Relaxed structures: P63/mmc Hf(0001) on Pnma Cr3C2(001)

7 cells of Hf(0001) on 4 of Cr3C2(001), with [1-100] along [010]; the film is strained by +1.2% and −2.5% in the plane and +0.1% along its normal. The learned potential PET-MAD placed the film on the substrate, for up to three pairs of terminations. DFT then relaxed up to 6 Å on each side of the interface, with the rest of the substrate held and the rest of the film rigid, and the same atoms of each slab alone.

The interface (C32Cr48Hf35), relaxed in r2SCAN+rVV10:
115
Lattice="-5.5796 0 0 -2.7898 -10.8641 0 0 0 35.84" pbc="T T F"
C -6.281 -7.711 6.931
C -3.492 -7.711 6.931
C -3.492 -2.279 6.931
C -0.702 -2.279 6.931
Cr -7.676 -9.065 7.092
Cr -4.886 -9.065 7.092
Cr -4.886 -3.632 7.092
Cr -2.096 -3.632 7.092
Cr -4.885 -6.469 7.474
Cr -2.095 -6.469 7.474
Cr -4.885 -1.037 7.474
Cr -2.095 -1.037 7.474
C -6.279 -10.401 7.662
C -3.49 -10.401 7.662
C -6.279 -4.969 7.662
C -3.49 -4.969 7.662
Cr -6.277 -8.06 9.02
Cr -3.487 -8.06 9.02
Cr -3.487 -2.628 9.02
Cr -0.698 -2.628 9.02
Cr -7.675 -10.101 9.237
Cr -4.885 -10.101 9.237
Cr -4.885 -4.669 9.237
Cr -2.095 -4.669 9.237
C -4.883 -6.674 9.466
C -2.093 -6.674 9.466
C -4.883 -1.242 9.466
C -2.093 -1.242 9.466
C -6.279 -9.541 10.599
C -3.489 -9.541 10.599
C -6.279 -4.109 10.599
C -3.489 -4.109 10.599
Cr -6.279 -6.131 10.819
Cr -3.49 -6.131 10.819
Cr -3.489 -0.699 10.819
Cr -0.7 -0.699 10.819
Cr -7.674 -8.205 11.197
Cr -4.884 -8.205 11.197
Cr -4.884 -2.773 11.197
Cr -2.094 -2.773 11.197
C -4.884 -5.968 12.344
C -2.095 -5.987 12.341
C -4.883 -0.518 12.339
C -2.094 -0.51 12.335
Cr -6.275 -9.832 12.629
Cr -3.491 -9.833 12.631
Cr -6.275 -4.412 12.615
Cr -3.492 -4.412 12.615
Cr -6.27 -7.137 13.157
Cr -3.499 -7.139 13.157
Cr -3.483 -1.656 13.165
Cr -0.705 -1.658 13.163
C -4.883 -3.221 13.394
C -2.093 -3.222 13.387
C -7.672 -8.695 13.474
C -4.882 -8.696 13.482
Cr -2.095 -5.466 14.504
Cr -4.887 -5.474 14.589
Cr -4.882 -0.038 14.592
Cr -2.093 -0.022 14.674
Cr -6.244 -3.378 14.925
Cr -3.518 -3.377 14.927
Cr -6.295 -8.811 14.998
Cr -3.471 -8.808 15.003
C -6.274 -6.808 15.187
C -3.496 -6.806 15.187
C -3.48 -1.398 15.221
C -0.697 -1.397 15.212
C -2.095 -4.092 16.078
C -4.875 -9.427 16.343
C -4.883 -3.943 16.328
C -7.671 -9.327 16.431
Cr -4.886 -7.44 16.516
Cr -2.093 -7.291 16.473
Cr -2.081 -2.106 16.465
Cr -4.88 -1.945 16.534
Cr -6.324 -10.754 16.687
Cr -3.443 -10.772 16.684
Cr -6.274 -5.29 16.672
Cr -3.5 -5.297 16.668
Hf -7.681 -8.442 18.725
Hf -4.897 -3.645 18.709
Hf -4.89 -9.78 18.778
Hf -4.875 -6.684 18.964
Hf -2.077 -5.184 18.977
Hf -2.1 -1.949 18.974
Hf -4.859 -0.577 19.025
Hf -3.117 -9.792 21.4
Hf -5.932 -8.288 21.374
Hf -3.054 -6.752 21.414
Hf -5.832 -5.146 21.439
Hf -3.134 -3.595 21.37
Hf -5.882 -2.116 21.425
Hf -3.022 -0.486 21.449
Hf -4.876 -9.819 23.919
Hf -7.666 -8.266 23.919
Hf -4.876 -6.714 23.919
Hf -2.086 -5.162 23.919
Hf -4.876 -3.61 23.919
Hf -2.086 -2.058 23.919
Hf -4.876 -0.506 23.919
Hf -3.093 -9.825 26.484
Hf -5.883 -8.273 26.484
Hf -3.093 -6.721 26.484
Hf -5.883 -5.169 26.484
Hf -3.093 -3.617 26.484
Hf -5.883 -2.065 26.484
Hf -3.093 -0.512 26.484
Hf -4.912 -9.833 28.909
Hf -7.702 -8.281 28.909
Hf -4.912 -6.729 28.909
Hf -2.122 -5.177 28.909
Hf -4.912 -3.625 28.909
Hf -2.122 -2.073 28.909
Hf -4.912 -0.521 28.909

The strained slab of P63/mmc Hf(0001) alone (Hf35), relaxed in r2SCAN+rVV10:
35
Lattice="-5.5796 0 0 -2.7898 -10.8641 0 0 0 23.04" pbc="T T F"
Hf -4.901 -9.763 6.582
Hf -2.111 -8.211 6.582
Hf -4.9 -6.659 6.582
Hf -2.111 -5.107 6.582
Hf -4.899 -3.555 6.582
Hf -2.111 -2.003 6.582
Hf -4.9 -0.451 6.581
Hf -3.099 -9.762 8.95
Hf -5.888 -8.21 8.95
Hf -3.098 -6.658 8.95
Hf -5.888 -5.106 8.949
Hf -5.888 -2.002 8.949
Hf -3.099 -0.45 8.95
Hf -3.098 -3.554 8.951
Hf -4.875 -9.755 11.518
Hf -7.665 -8.203 11.518
Hf -4.875 -6.651 11.518
Hf -2.085 -5.099 11.518
Hf -4.875 -3.547 11.518
Hf -2.085 -1.995 11.518
Hf -4.875 -0.443 11.518
Hf -3.092 -9.762 14.084
Hf -5.881 -8.21 14.084
Hf -3.092 -6.657 14.084
Hf -5.881 -5.106 14.084
Hf -3.092 -3.554 14.084
Hf -5.881 -2.002 14.084
Hf -3.092 -0.449 14.084
Hf -4.91 -9.77 16.509
Hf -2.121 -8.218 16.509
Hf -4.91 -6.666 16.509
Hf -2.121 -5.114 16.509
Hf -4.91 -3.562 16.509
Hf -2.121 -2.01 16.509
Hf -4.91 -0.458 16.509

The interface (C32Cr48Hf35), relaxed in r2SCAN+rVV10:
115
Lattice="-5.5796 0 0 -2.7898 -10.8641 0 0 0 35.84" pbc="T T F"
Cr -4.88 -5.48 7
Cr -2.09 -5.48 7
Cr -4.88 -0.048 7
Cr -2.09 -0.048 7
Cr -6.281 -8.879 7.175
Cr -3.491 -8.879 7.175
Cr -6.281 -3.447 7.175
Cr -3.491 -3.447 7.175
C -6.275 -6.804 7.425
C -3.486 -6.804 7.425
C -3.486 -1.372 7.425
C -0.696 -1.372 7.425
C -7.674 -9.426 8.454
C -4.884 -9.426 8.454
C -4.884 -3.994 8.454
C -2.095 -3.994 8.454
Cr -4.881 -7.444 8.667
Cr -2.092 -7.444 8.667
Cr -4.882 -2.012 8.667
Cr -2.092 -2.012 8.667
Cr -6.277 -10.8 9.055
Cr -3.487 -10.8 9.055
Cr -6.277 -5.368 9.055
Cr -3.487 -5.368 9.055
C -6.276 -7.588 10.234
C -3.486 -7.588 10.234
C -3.486 -2.156 10.234
C -0.697 -2.156 10.234
Cr -7.672 -9.134 10.501
Cr -4.882 -9.134 10.501
Cr -4.882 -3.702 10.501
Cr -2.092 -3.702 10.501
Cr -4.882 -6.433 11.04
Cr -2.093 -6.433 11.04
Cr -4.882 -1.001 11.04
Cr -2.093 -1.001 11.04
C -6.277 -10.308 11.305
C -3.487 -10.308 11.305
C -6.277 -4.876 11.305
C -3.487 -4.876 11.305
Cr -6.281 -8.055 12.487
Cr -3.485 -8.058 12.491
Cr -3.483 -2.629 12.481
Cr -0.703 -2.624 12.48
Cr -7.671 -10.121 12.826
Cr -4.888 -10.116 12.832
Cr -4.884 -4.697 12.837
Cr -2.089 -4.699 12.831
C -4.881 -6.71 13.055
C -2.088 -6.704 13.06
C -4.881 -1.276 13.054
C -2.093 -1.284 13.06
C -3.48 -9.539 14.149
C -6.293 -9.539 14.165
C -6.278 -4.129 14.161
C -3.482 -4.128 14.156
Cr -6.256 -6.14 14.427
Cr -3.504 -6.136 14.419
Cr -3.488 -0.699 14.4
Cr -0.701 -0.704 14.398
Cr -4.872 -2.772 14.623
Cr -7.674 -8.178 14.662
Cr -4.882 -8.2 14.655
Cr -2.091 -2.799 14.656
C -2.088 -6.025 15.869
C -2.1 -0.423 15.893
C -4.875 -5.879 16.022
C -4.882 -0.398 15.957
Cr -6.298 -9.814 16.225
Cr -3.488 -9.815 16.186
Cr -6.237 -4.385 16.235
Cr -3.501 -4.39 16.244
C -4.909 -8.536 16.611
C -4.87 -3.105 16.6
Cr -3.499 -1.733 16.584
Cr -0.67 -1.746 16.599
Cr -6.332 -7.19 16.717
Cr -3.426 -7.213 16.674
C -2.086 -3.127 16.759
C -2.267 -8.745 17.376
Hf -7.601 -10.719 18.494
Hf -4.815 -5.893 18.568
Hf -2.027 -4.538 18.673
Hf -4.626 -8.962 18.764
Hf -2.021 -1.209 18.773
Hf -4.779 -2.911 18.862
Hf -7.486 -7.549 19.175
Hf -5.824 -10.565 21.232
Hf -3.048 -5.844 21.326
Hf -5.843 -4.471 21.267
Hf -2.901 -2.84 21.272
Hf -5.757 -1.277 21.304
Hf -2.982 -9.165 21.411
Hf -5.573 -7.506 21.374
Hf -7.548 -10.612 23.828
Hf -4.758 -9.06 23.828
Hf -1.968 -7.508 23.828
Hf -4.758 -5.956 23.828
Hf -1.968 -4.404 23.828
Hf -4.758 -2.852 23.828
Hf -1.968 -1.3 23.828
Hf -5.765 -10.618 26.394
Hf -2.975 -9.066 26.394
Hf -5.765 -7.514 26.394
Hf -2.975 -5.962 26.394
Hf -5.765 -4.41 26.394
Hf -2.975 -2.858 26.394
Hf -5.765 -1.306 26.394
Hf -7.584 -10.626 28.818
Hf -4.794 -9.074 28.818
Hf -2.004 -7.522 28.818
Hf -4.794 -5.97 28.818
Hf -2.004 -4.418 28.818
Hf -4.794 -2.866 28.818
Hf -2.004 -1.314 28.818
